Relaxed structures: amorphous SiO2/HfO2 with an oxide layer of 75% W and 25% Te

Each slab has the added oxide between SiO2 below and HfO2 above. Learned potentials melted, quenched and relaxed it. DFT then relaxed only its middle, for up to 12 steps.

A slab (Hf24O118Si24Te2W6), relaxed in r2SCAN:
174
Lattice="10.5 0 0 0 10.5 0 0 0 31" pbc="T T F"
O 3.696 0.195 5.437
O 1.957 2.213 5.475
O 0.95 10.071 5.524
O 6.264 9.827 5.637
O 7.103 7.134 5.811
O 8.821 9.131 5.82
Si 2.177 0.62 5.897
O 6.562 4.452 5.905
O 9.173 5.46 5.901
O 1.336 4.87 5.991
O 3.919 3.954 6.25
O 0.394 7.495 6.152
Si 5.102 0.3 6.294
Si 2.313 3.588 6.341
Si 7.601 5.665 6.348
Si 7.304 8.705 6.265
Si 10.387 9.056 6.308
O 5.554 1.892 6.413
Si 0.138 5.901 6.502
Si 5.445 3.518 6.708
O 2.238 0.575 7.506
O 4.855 10.169 7.778
O 2.057 3.175 7.889
O 6.982 8.707 7.879
O 10.259 9.547 7.851
O 7.612 5.646 7.97
O 0.058 5.784 8.116
O 5.776 3.847 8.298
Si 1.889 1.726 8.573
Si 5.565 8.991 8.644
O 4.657 7.613 8.683
O 2.28 6.647 8.89
O 0.335 1.472 8.97
Si 6.919 4.729 9.102
Si 10.296 10.442 9.179
Si 1.032 5.765 9.406
O 3.092 1.6 9.627
O 8.207 3.913 9.743
Si 3.509 7.213 9.757
O 8.8 0.322 9.908
O 1.648 4.412 10.092
O 5.667 9.488 10.166
O 0.54 9.593 10.306
O 6.267 5.458 10.359
O 0.208 6.417 10.625
O 3.001 8.44 10.665
O 4.528 3.553 10.931
O 3.911 6.104 10.855
Si 3.682 2.18 11.003
Si 8.838 3.779 11.241
Si 5.017 5.042 11.302
Si 8.387 0.744 11.462
O 4.695 1.105 11.599
O 10.384 3.454 11.602
Si 1.455 3.803 11.598
Si 5.473 10.188 11.614
O 8.144 2.365 11.744
O 2.327 2.46 11.85
O 8.694 5.323 11.901
Si 0.096 9.45 11.873
O 7.018 0.024 12.017
Si 9.813 6.551 11.966
O 9.558 8.167 12.01
O 9.682 0.221 12.326
Si 2.968 8.633 12.282
O 4.459 9.289 12.569
O 1.569 9.441 12.58
O 2.038 4.773 12.747
O 5.421 5.166 12.86
O 2.778 7.264 13.132
O 0.168 6.361 13.321
Si 1.741 6.112 13.611
Te 6.224 4.36 14.436
O 7.363 5.92 14.589
O 1.002 8.786 15.1
O 1.846 5.926 15.195
O 4.596 4.509 15.346
O 6.381 9.363 15.455
O 9.05 7.587 15.947
O 2.221 3.645 16.132
W 8.231 6.001 16.314
O 9.633 5 16.426
Te 3.822 2.723 16.462
W 0.135 8.6 16.533
O 6.836 4.554 16.55
O 5.254 7.103 16.618
O 9.262 10.008 16.557
O 4.019 10.112 16.7
W 5.432 8.905 16.793
W 1.674 5.321 16.993
O 0.776 6.993 17.281
O 3.249 5.678 17.642
O 7.413 1.368 17.717
O 1.041 9.618 17.73
O 10.25 1.785 17.804
O 2.888 1.843 17.905
Hf 5.545 5.442 17.9
O 7.494 6.517 17.921
W 8.908 0.57 18.015
O 4.592 3.571 17.998
O 6.518 9.114 18.225
O 0.901 4.331 18.285
Hf 2.846 10.319 18.41
O 3.89 8.432 18.503
O 8.883 9.694 19.298
O 4.302 0.443 19.628
Hf 0.287 2.764 19.557
O 6.474 4.625 19.556
O 1.718 1.157 19.811
O 5.403 6.872 19.755
Hf 7.399 8.043 19.812
O 8.988 1.58 19.905
Hf 3.651 2.465 19.987
O 2.406 6.557 19.955
O 9.03 7.049 19.97
W 3.659 7.897 20.224
O 2.287 9.165 20.23
O 5.668 2.203 20.327
O 9.382 4.066 20.266
Hf 7.479 3.013 20.43
O 1.833 3.563 20.582
O 4.099 4.239 21.083
O 7.178 9.587 21.147
Hf 8.994 0.112 21.411
Hf 5.515 0.379 21.36
Hf 5.687 5.451 21.383
Hf 9.033 5.709 21.388
O 4.571 9.019 21.358
Hf 2.228 5.303 21.477
Hf 1.648 0.126 21.554
O 0.069 9.479 21.673
O 7.238 6.88 21.788
O 3.647 1.394 21.889
O 0.193 1.554 21.889
O 7.322 4.292 21.908
O 0.396 6.194 21.911
O 3.857 6.666 21.919
O 7.378 1.502 21.951
O 2.037 0.319 23.566
O 5.542 0.319 23.566
O 9.04 0.318 23.567
O 2.044 5.569 23.566
O 5.546 5.569 23.562
O 9.042 5.568 23.565
O 2.045 2.846 23.766
O 5.547 2.847 23.763
O 9.045 2.846 23.764
O 2.044 8.098 23.76
O 5.543 8.096 23.758
O 9.044 8.096 23.76
Hf 0.294 6.985 24.047
Hf 3.793 6.985 24.046
Hf 7.294 6.984 24.045
Hf 0.293 1.734 24.052
Hf 3.797 1.736 24.05
Hf 7.295 1.734 24.052
Hf 5.543 9.569 25.149
Hf 2.046 4.32 25.152
Hf 5.547 4.324 25.15
Hf 9.044 4.32 25.152
Hf 2.043 9.572 25.151
Hf 9.042 9.571 25.15
O 0.291 0.366 25.524
O 3.791 0.367 25.522
O 7.292 0.367 25.527
O 0.295 5.616 25.521
O 3.797 5.617 25.519
O 7.294 5.62 25.523
O 0.294 3.174 25.58
O 3.798 3.176 25.577
O 7.295 3.177 25.577
O 0.293 8.425 25.573
O 3.794 8.425 25.573
O 7.291 8.426 25.57

A slab (Hf24O118Si24Te2W6), relaxed in r2SCAN:
174
Lattice="10.5 0 0 0 10.5 0 0 0 31" pbc="T T F"
O 8.274 3.358 5.41
O 6.327 1.685 5.492
O 5.627 4.313 5.726
O 10.084 5.055 5.819
O 4.597 10.316 5.852
O 1.891 0.118 5.95
Si 6.782 3.162 5.982
O 0.167 2.249 6.125
Si 9.652 3.538 6.266
O 1.067 7.062 6.272
O 9.02 7.674 6.292
O 9.786 10.264 6.251
Si 5.993 0.391 6.42
O 7.184 9.766 6.354
O 3.271 8.268 6.492
O 3.303 5.57 6.567
Si 10.114 6.482 6.63
Si 3.222 9.884 6.572
Si 0.534 0.724 6.654
Si 8.67 9.215 6.782
Si 4.653 4.762 6.991
Si 2.508 6.942 6.984
O 6.888 3.154 7.61
O 4.352 3.371 7.828
O 9.363 3.619 7.85
O 5.704 0.952 7.943
O 5.41 5.811 7.957
O 3.261 10.345 8.124
O 9.987 6.098 8.222
O 0.81 0.624 8.283
Si 5.638 2.513 8.416
O 8.748 9.251 8.404
O 2.224 7.022 8.576
Si 9.175 4.836 8.888
O 6.569 7.898 8.902
Si 2.168 0.381 9.173
O 7.698 5.417 9.152
Si 6.348 6.304 9.157
Si 7.811 8.709 9.639
O 2.609 1.679 9.972
O 5.625 2.735 10.003
Si 1.969 7.812 10.046
O 1.913 9.575 10.085
O 9.637 4.179 10.292
O 5.638 5.955 10.539
O 7.412 9.971 10.622
O 8.495 7.655 10.687
O 9.976 1.475 10.767
O 0.649 7.549 10.816
O 3.366 7.57 10.872
Si 10.139 3.046 11.293
Si 2.338 2.118 11.509
O 1.22 3.273 11.55
Si 5.32 2.653 11.595
Te 0.105 10.373 11.66
O 5.312 9.076 11.774
Si 6.449 10.201 11.948
O 5.972 1.244 12.029
O 3.756 2.589 12.052
Si 5.965 5.625 12.08
Si 8.756 6.997 12.153
Si 4.217 7.94 12.179
O 1.676 0.796 12.261
O 5.867 4.01 12.307
O 9.999 6.003 12.53
O 7.454 6.086 12.483
O 9.248 3.088 12.653
O 4.898 6.597 12.835
O 9.675 0.195 13.325
O 8.921 8.165 13.268
O 3.339 8.652 13.326
O 7.171 10.005 13.386
O 1.886 5.017 13.537
O 1.002 7.684 13.978
Si 8.607 9.576 14
W 0.553 5.884 14.082
Si 2.212 8.668 14.448
Te 9.454 2.873 14.534
O 0.773 2.533 14.561
O 1.627 10.11 14.739
O 9.591 4.719 14.768
O 3.808 1.423 15.141
O 6.611 1.783 15.612
O 8.777 9.588 15.579
Hf 1.813 1.298 15.823
O 2.784 7.984 15.835
O 0.956 5.93 15.944
O 5.467 9.776 16.205
W 5.145 1.269 16.328
O 0.022 1.046 16.883
O 2.641 10.278 17.124
O 4.751 2.737 17.375
O 0.144 3.776 17.4
O 0.558 8.751 17.446
O 2.376 2.269 17.495
W 2.408 8.597 17.54
Hf 9.454 9.927 17.524
W 0.434 5.512 17.708
O 9.439 6.354 17.856
W 6.011 9.29 17.904
O 7.458 10.337 17.969
O 6.905 7.744 18.055
O 4.902 0.532 18.224
O 1.835 6.788 18.243
O 4.186 8.169 18.174
Hf 0.468 2.103 18.707
W 3.842 2.24 19.07
O 9.892 0.475 19.215
O 2.823 3.702 19.517
O 9.255 8.65 19.483
O 0.599 5.306 19.643
O 2.197 8.992 19.597
O 2.147 1.282 19.653
O 5.306 3.13 19.736
O 9.604 3.096 19.697
O 5.795 9.111 19.846
O 7.533 5.376 20.043
Hf 7.687 7.38 20.107
Hf 0.541 7.487 20.073
Hf 4.005 7.774 20.236
O 4.226 1.047 20.727
O 5.406 6.492 20.676
O 2.417 6.683 20.904
Hf 9.243 4.484 20.996
O 9.454 6.617 20.961
O 7.591 0.797 21.081
Hf 5.916 4.527 21.107
Hf 9.319 10.288 21.119
Hf 2.25 4.709 21.212
Hf 2.143 10.439 21.209
Hf 5.876 10.487 21.336
O 0.458 0.841 21.57
O 0.586 8.818 21.615
O 7.58 8.726 21.678
O 3.997 9.073 21.723
O 7.553 3.605 21.788
O 0.591 3.829 21.783
O 4.032 3.971 21.792
O 2.305 4.88 23.367
O 5.806 4.884 23.369
O 9.297 4.884 23.369
O 2.304 10.129 23.362
O 5.806 10.132 23.364
O 9.296 10.133 23.364
O 2.308 2.353 23.558
O 5.809 2.356 23.564
O 9.307 2.357 23.561
O 2.307 7.603 23.56
O 5.807 7.605 23.564
O 9.306 7.606 23.562
Hf 0.558 3.469 23.85
Hf 4.058 3.469 23.849
Hf 0.558 8.717 23.846
Hf 4.059 8.718 23.847
Hf 7.557 8.722 23.85
Hf 7.557 3.473 23.852
Hf 2.308 0.881 24.945
Hf 5.808 0.883 24.949
Hf 9.306 0.884 24.948
Hf 2.307 6.132 24.95
Hf 5.808 6.133 24.953
Hf 9.306 6.134 24.953
O 0.556 4.838 25.321
O 4.057 4.838 25.323
O 7.555 4.84 25.331
O 0.555 10.088 25.315
O 4.056 10.087 25.318
O 7.555 10.089 25.325
O 0.559 2.029 25.375
O 4.057 2.028 25.375
O 7.558 2.03 25.376
O 0.558 7.28 25.375
O 4.057 7.28 25.377
O 7.559 7.282 25.378

A slab (Hf24O118Si24Te2W6), relaxed in r2SCAN:
174
Lattice="10.5 0 0 0 10.5 0 0 0 31" pbc="T T F"
O 10.432 10.447 5.237
O 2.629 0.649 5.337
O 0.204 5.222 5.335
O 7.85 9.579 5.36
O 0.784 2.546 5.515
O 2.8 4.302 5.454
O 8.093 5.905 5.526
O 5.471 4.987 5.566
O 6.049 7.687 5.719
O 9.876 7.841 5.688
O 5.212 10.276 5.734
Si 1.084 0.961 5.818
Si 1.238 4.073 5.916
Si 9.383 9.387 5.93
O 4.524 2.376 6.05
Si 6.55 6.152 6.033
Si 9.622 6.257 6.035
Si 4.257 4.004 6.149
Si 6.425 9.243 6.117
Si 4.026 0.804 6.206
O 1.032 0.646 7.406
O 1.184 4.244 7.528
O 9.28 9.691 7.535
O 6.723 6.075 7.627
O 3.598 0.367 7.739
O 4.113 4.438 7.707
O 9.85 6.064 7.654
O 6.734 9.429 7.72
Si 2.177 0.593 8.528
Si 0.467 5.274 8.548
Si 8.024 10.09 8.483
O 7.815 1.216 8.574
O 5.628 2.714 8.853
Si 4.755 4.05 9.129
O 1.73 6.118 9.141
O 8.011 3.695 9.205
Si 6.576 6.409 9.179
O 2.094 1.912 9.449
Si 7.117 2.381 9.434
O 1.825 9.859 9.536
O 5.911 7.823 9.589
O 5.613 5.245 9.77
O 8.05 6.275 9.812
O 10.233 4.734 9.882
O 8.164 9.474 9.955
Si 8.635 4.812 10.197
O 3.657 3.765 10.265
O 3.584 7.413 10.52
Si 2.167 6.682 10.588
Si 2.798 2.514 10.77
Si 5.022 7.977 10.934
O 7.074 2.014 11.01
O 1.059 7.775 10.997
Si 1.236 9.371 10.972
O 3.758 1.403 11.439
O 10.272 9.893 11.371
Si 8.723 9.434 11.469
O 4.836 9.506 11.471
O 8.216 4.545 11.7
O 2.296 5.617 11.786
O 1.718 3.058 11.853
O 5.805 7.105 12.052
O 2.269 9.845 12.127
O 8.35 8.021 12.184
Si 3.755 10.477 12.204
O 8.049 0.047 12.402
Si 7.543 1.558 12.49
Si 1.522 4.487 12.596
O 0.035 4.925 12.917
Si 7.077 7.406 13.023
O 8.574 2.487 13.297
O 6.226 1.532 13.449
Hf 8.771 4.431 13.561
O 4.053 0.222 13.785
O 7.49 6.047 13.829
O 2.198 4.34 14.107
O 6.51 8.509 14.069
W 5.453 0.745 14.962
O 3.917 7.289 15.008
O 10.306 3.88 15.368
O 0.921 7.014 15.492
O 7.252 0.251 15.607
O 7.717 4.146 15.693
O 8.519 7.98 15.745
O 5.036 2.171 15.812
W 1.597 4.058 15.824
Te 5.974 4.893 15.845
Hf 6.54 8.564 16.009
O 2.378 2.584 16.14
O 4.971 9.844 16.085
W 2.824 7.338 16.316
O 2.235 9.031 16.405
O 10.069 9.698 16.486
O 2.574 5.403 16.598
O 6.204 6.643 16.58
W 9.999 7.393 16.561
Te 1.121 0.284 16.756
O 10.081 1.665 17.037
O 9.418 5.781 16.965
Hf 9.161 3.623 17.201
Hf 8.444 0.393 17.257
O 7.715 2.22 17.718
O 5.675 4.47 17.657
O 0.679 3.975 17.794
O 3.877 7.269 17.789
O 7.282 9.322 17.86
O 0.21 7.788 18.144
O 1.314 10.347 18.551
O 5.324 1.473 18.745
O 2.485 2.192 18.93
Hf 5.386 6.387 18.938
O 8.294 4.377 18.957
O 7.324 6.871 19.021
Hf 6.689 3.113 19.273
O 9.027 10.427 19.341
O 2.706 4.739 19.452
W 1.076 3.877 19.665
W 3.858 1.493 19.751
O 5.443 8.45 19.763
Hf 7.478 8.9 19.858
Hf 0.438 9.05 19.86
O 10.386 2.479 20.026
O 5.629 4.683 20.094
O 0.067 5.249 20.206
Hf 8.565 6.009 20.323
O 9.266 7.911 20.313
O 1.936 8.036 20.512
O 4.1 6.517 20.645
O 3.545 10.435 20.584
O 7.658 2.379 20.779
Hf 9.174 1.121 21.045
O 4.422 2.643 20.966
Hf 3.83 8.448 20.983
Hf 3.826 4.63 21.212
O 1.947 3.401 21.334
O 7.418 10.205 21.427
O 0.393 10.302 21.437
O 7.288 6.681 21.635
O 4.944 8.582 22.709
O 10.161 1.648 22.916
O 4.968 5.162 22.892
O 10.456 5.032 22.992
O 5.163 1.496 23.116
O 2.429 5 23.118
O 10.441 8.31 23.102
O 2.351 8.462 23.059
O 2.369 1.344 23.204
Hf 1.528 3.207 23.346
O 7.623 4.7 23.408
Hf 1.322 6.662 23.365
Hf 1.24 10.158 23.429
Hf 6.355 10.157 23.352
Hf 6.564 6.527 23.535
O 7.599 8.552 23.579
O 7.674 1.068 24.004
Hf 6.476 3.005 24.494
Hf 3.838 8.435 24.473
Hf 9.202 4.886 24.592
Hf 3.958 5.136 24.627
Hf 9.261 8.227 24.63
Hf 3.89 1.248 24.726
Hf 9.435 1.548 24.725
O 3.115 3.212 24.797
O 0.199 3.211 24.872
O 0.008 6.638 24.934
O 5.187 6.964 24.91
O 5.134 9.972 24.922
O 2.695 6.753 24.963
O 2.584 10.095 25.035
O 8.068 6.578 25.053
O 10.107 10.123 25.078
O 8.286 3.158 25.434
O 5.647 4.491 25.414
O 5.416 1.939 25.734

A slab (Hf24O118Si24Te2W6), relaxed in r2SCAN:
174
Lattice="10.5 0 0 0 10.5 0 0 0 31" pbc="T T F"
O 8.019 7.15 5.444
O 6.321 9.27 5.549
O 5.318 6.712 5.696
O 4.869 4.063 5.837
O 8.17 0.663 5.899
Si 6.573 7.713 6.022
O 5.598 1.404 6.071
O 0.346 6.641 6.091
O 3.066 2.214 6.249
Si 6.651 0.181 6.336
O 2.818 5.676 6.342
Si 4.449 5.534 6.437
O 0.367 1.914 6.487
Si 9.285 6.987 6.483
Si 4.62 2.615 6.569
O 8.524 3.012 6.668
Si 9.27 1.555 6.764
O 1.88 10.378 6.814
Si 1.857 1.486 7.046
Si 1.638 6.504 7.093
O 9.398 8.479 7.135
O 8.886 5.684 7.365
O 2.342 7.92 7.413
O 6.735 7.722 7.642
Si 8.494 4.187 7.781
O 6.513 10.289 7.934
O 4.791 5.529 8.032
Si 1.972 9.331 8.048
O 9.37 0.597 8.088
O 4.869 2.918 8.171
Si 9.541 9.507 8.391
O 7.057 4.287 8.481
O 2.27 1.735 8.634
O 1.124 5.967 8.56
O 9.59 3.572 8.809
Si 5.484 4.293 8.826
Si 6.81 8.898 8.752
O 0.569 9.319 8.884
O 3.149 9.835 9.04
O 8.321 9.062 9.359
Si 3.107 0.8 9.732
O 5.81 8.636 9.965
O 4.647 1.129 10.177
Si 0.933 6.212 10.167
Si 9.896 3.68 10.363
O 5.044 4.158 10.38
O 10.225 7.223 10.603
O 0.467 4.797 10.742
O 0.096 2.3 10.804
O 2.282 6.645 10.981
O 2.235 0.85 11.113
O 8.503 4.035 11.064
O 2.56 3.403 11.365
Si 5.405 8.662 11.525
Si 5.501 1.233 11.578
O 6.897 2.079 11.59
Si 1.485 2.19 11.62
Si 4.114 3.724 11.67
O 3.801 8.65 11.697
O 5.946 7.216 12.122
O 5.766 10.196 12.089
Si 7.653 3.381 12.249
Si 2.56 7.754 12.17
O 1.185 8.572 12.302
O 8.548 8.794 12.271
O 4.601 2.332 12.434
W 9.928 7.793 12.413
O 4.281 5.027 12.61
O 6.78 4.623 12.869
Si 5.67 5.836 12.986
O 9.534 6.261 13.136
O 0.972 2.195 13.167
O 8.713 2.781 13.323
O 2.934 7.173 13.662
Si 10.061 2.232 14.018
O 10.306 8.45 14.424
O 1.92 10.15 14.421
O 5.374 6.408 14.467
O 9.815 0.729 14.557
O 10.409 3.334 15.179
Te 2.802 1.036 15.269
W 3.66 6.711 15.349
W 0.129 9.772 15.537
Te 9.859 5.069 15.826
O 1.998 6.349 16.047
O 1.16 1.26 16.231
O 4.283 5.153 16.305
O 8.194 4.477 16.415
O 4.035 8.046 16.35
O 9.172 9.587 16.63
O 3.692 0.176 16.656
O 1.308 9.147 16.782
O 0.433 4.572 17.34
O 2.896 3 17.377
O 5.938 3.547 17.462
O 9.798 6.971 17.526
O 9.224 2.402 17.646
Hf 0.684 2.498 17.836
W 4.082 4.216 17.9
W 7.674 3.397 18.048
Hf 1.197 6.601 18.028
O 6.558 7.824 18.081
Hf 8.482 8.362 18.148
Hf 2.867 9.78 18.288
O 2.931 5.43 18.477
O 1.661 0.826 18.778
O 8.009 4.726 19.133
O 1.733 8.229 19.112
O 7.304 2.138 19.288
O 4.436 8.406 19.421
O 8.465 9.803 19.407
O 4.058 0.437 19.518
O 5.225 5.733 19.48
O 4.363 3.323 19.591
O 1.055 3.106 19.713
W 5.931 7.438 19.784
O 0.777 5.961 19.856
O 7.92 7.195 20.06
Hf 2.811 2.006 20.17
Hf 1.357 7.728 21.132
O 6.252 8.801 21.12
O 9.269 3.657 21.22
Hf 8.065 5.351 21.218
Hf 7.781 2.175 21.253
Hf 0.875 4.536 21.276
Hf 4.64 4.642 21.286
Hf 4.467 9.973 21.287
O 6.467 3.788 21.441
O 10.108 8.62 21.406
Hf 8.412 9.466 21.354
O 2.792 3.648 21.478
O 2.908 8.825 21.515
O 9.216 0.834 21.67
O 6.093 6.27 21.677
O 6.275 0.886 21.763
O 3.005 0.966 21.779
O 2.499 6.115 21.775
O 9.832 6.045 21.854
O 0.969 4.867 23.407
O 4.465 4.869 23.41
O 7.974 4.871 23.41
O 0.965 10.119 23.402
O 4.474 10.12 23.403
O 7.969 10.121 23.403
O 0.973 2.147 23.591
O 4.468 2.148 23.596
O 7.97 2.147 23.596
O 0.97 7.393 23.6
O 4.469 7.395 23.598
O 7.968 7.396 23.598
Hf 2.719 1.029 23.881
Hf 6.219 1.03 23.884
Hf 9.721 1.028 23.883
Hf 2.719 6.276 23.893
Hf 6.218 6.279 23.89
Hf 9.719 6.277 23.893
Hf 0.972 3.611 24.989
Hf 4.468 3.612 24.991
Hf 7.972 3.612 24.989
Hf 0.969 8.863 24.987
Hf 4.47 8.864 24.987
Hf 7.969 8.867 24.988
O 2.717 10.153 25.349
O 2.719 2.459 25.416
O 6.219 2.465 25.412
O 9.723 2.462 25.409
O 2.715 4.903 25.366
O 6.219 4.906 25.361
O 9.724 4.905 25.367
O 2.721 7.713 25.419
O 6.218 7.716 25.416
O 9.717 7.715 25.415
O 6.221 10.159 25.359
O 9.718 10.157 25.358

A slab (Hf24O118Si24Te2W6), relaxed in r2SCAN:
174
Lattice="10.5 0 0 0 10.5 0 0 0 31" pbc="T T F"
O 5.676 0.878 5.337
O 5.989 3.707 5.469
O 4.788 8.552 5.553
O 7.83 5.786 5.745
O 5.156 6.067 6.1
Si 5.959 2.256 6.22
Si 6.423 5.077 6.246
O -0.001 6.681 6.192
O 2.629 6.923 6.232
Si 5.198 10.013 6.156
Si 4.192 7.309 6.459
O 2.158 2.069 6.614
O 1.403 4.589 6.609
Si 8.938 6.659 6.6
O 8.448 8.192 6.593
O 8.978 0.225 6.828
O 7.445 2.252 6.843
O 3.774 10.405 6.826
Si 1.363 6.176 6.932
O 10.113 2.678 7.135
O 6.44 9.789 7.178
O 4.737 2.256 7.32
Si 1.163 3.161 7.295
Si 3.377 1.341 7.41
Si 8.837 1.728 7.44
Si 8.029 9.513 7.385
O 6.666 4.734 7.84
O 8.926 6.031 8.11
O 4.245 7.67 8.057
O 1.363 6.406 8.56
O 6.693 7.176 8.681
Si 7.486 5.762 8.794
O 2.813 1.052 8.907
O 1.645 3.34 8.851
O 8.643 1.626 9.048
O 8.263 9.516 8.996
Si 5.213 7.354 9.297
Si 8.293 0.324 9.947
Si 2.263 2.219 9.883
O 4.81 5.97 10.016
Si 1.222 6.154 10.17
O 7.631 5.47 10.357
O 5.274 8.5 10.417
O 6.891 0.569 10.706
O 3.541 2.799 10.652
O 0.023 5.163 10.699
O 2.497 5.521 10.94
O 0.989 7.62 10.871
O 9.509 0.219 11.009
O 1.208 1.658 10.976
Si 4.008 5.819 11.418
O 9.423 2.871 11.52
O 9.003 7.573 11.528
Si 10.271 1.475 11.687
Si 7.944 6.342 11.704
Si 9.948 4.351 11.998
Si 5.404 8.181 12.035
Si 4.152 3.01 12.129
Si 10.494 7.768 12.132
Si 6.268 0.624 12.196
O 4.657 4.552 12.196
O 6.651 7.125 12.265
O 4.105 7.203 12.28
O 5.313 1.912 12.386
O 5.541 9.726 12.545
O 8.641 5.151 12.59
O 0.565 3.966 13.108
O 7.547 0.752 13.214
O 2.984 2.857 13.216
O 0.242 9.012 13.198
O 10.259 1.183 13.301
O 0.173 6.619 13.321
Si 1.848 3.648 14.056
Te 8.706 1.767 14.3
O 5.346 8.244 14.485
O 2.394 4.995 14.743
Te 0.182 7.864 14.826
O 1.98 7.551 15.088
O 1.49 2.614 15.252
O 8.861 0.438 15.644
O 6.804 1.888 15.598
O 4.134 6.518 16.075
O 6.846 6.69 16.106
W 5.449 7.867 16.143
W 2.35 6.03 16.408
O 0.466 5.832 16.536
O 0.942 9.413 16.627
O 6.654 9.446 16.681
W 7.237 0.666 16.81
O 4.016 9.021 16.902
Hf 2.026 2.606 17.108
O 8.304 4.431 17.1
O 2.702 4.496 17.36
O 5.45 3.849 17.461
O 2.677 0.771 17.566
W 2.371 9.466 17.633
O 0.312 2.943 17.739
O 5.592 1.227 17.751
Hf 6.789 5.439 17.752
O 2.265 7.313 17.787
Hf 9.987 4.708 18.065
O 8.172 1.246 18.221
O 5.513 7.061 18.215
W 5.458 2.676 18.86
O 8.307 6.454 18.881
O 1.922 9.338 19.375
O 3.778 2.759 19.486
O 0.583 5.654 19.513
O 6.574 4.136 19.57
O 9.505 3.757 19.833
O 4.647 9.849 19.9
Hf 5.108 7.894 19.968
O 7.062 8.839 20.045
O 6.478 1.714 20.139
O 9.894 8.27 20.076
O 10.18 0.836 20.19
Hf 8.622 1.985 20.232
Hf 1.37 7.336 20.259
W 8.229 7.43 20.484
O 3.308 7.499 20.604
O 6.392 6.56 20.909
O 2.184 0.953 21.125
Hf 3.195 9.808 21.418
Hf 10.448 4.756 21.47
O 8.633 5.929 21.518
Hf 10.005 9.918 21.511
Hf 6.237 10.443 21.533
Hf 3.226 2.506 21.557
Hf 6.728 4.648 21.6
O 8.196 0.557 21.674
O 5 3.641 21.949
O 1.026 6.318 21.872
O 1.317 8.936 21.913
O 4.593 0.96 21.974
O 1.433 3.431 21.965
O 8.29 3.366 21.966
O 8.492 8.525 22.062
O 5.059 8.795 22.063
O 3.144 4.714 23.66
O 6.641 4.717 23.659
O 10.135 4.718 23.66
O 3.143 9.964 23.66
O 6.642 9.967 23.661
O 10.135 9.969 23.662
O 3.147 2.188 23.852
O 6.647 2.191 23.857
O 10.147 2.192 23.857
O 3.148 7.438 23.853
O 6.648 7.441 23.858
O 10.146 7.443 23.857
Hf 1.397 3.304 24.144
Hf 4.897 3.305 24.144
Hf 8.396 3.308 24.147
Hf 1.398 8.555 24.144
Hf 4.898 8.555 24.145
Hf 8.396 8.558 24.148
Hf 3.147 0.719 25.244
Hf 6.647 0.72 25.247
Hf 10.146 0.722 25.246
Hf 3.147 5.968 25.242
Hf 6.647 5.968 25.246
Hf 10.146 5.971 25.245
O 1.394 4.675 25.612
O 4.897 4.674 25.615
O 8.392 4.678 25.619
O 1.394 9.925 25.614
O 4.897 9.925 25.616
O 8.392 9.929 25.621
O 1.399 1.867 25.67
O 4.895 1.867 25.671
O 8.398 1.87 25.672
O 1.399 7.116 25.67
O 4.896 7.116 25.671
O 8.398 7.119 25.673
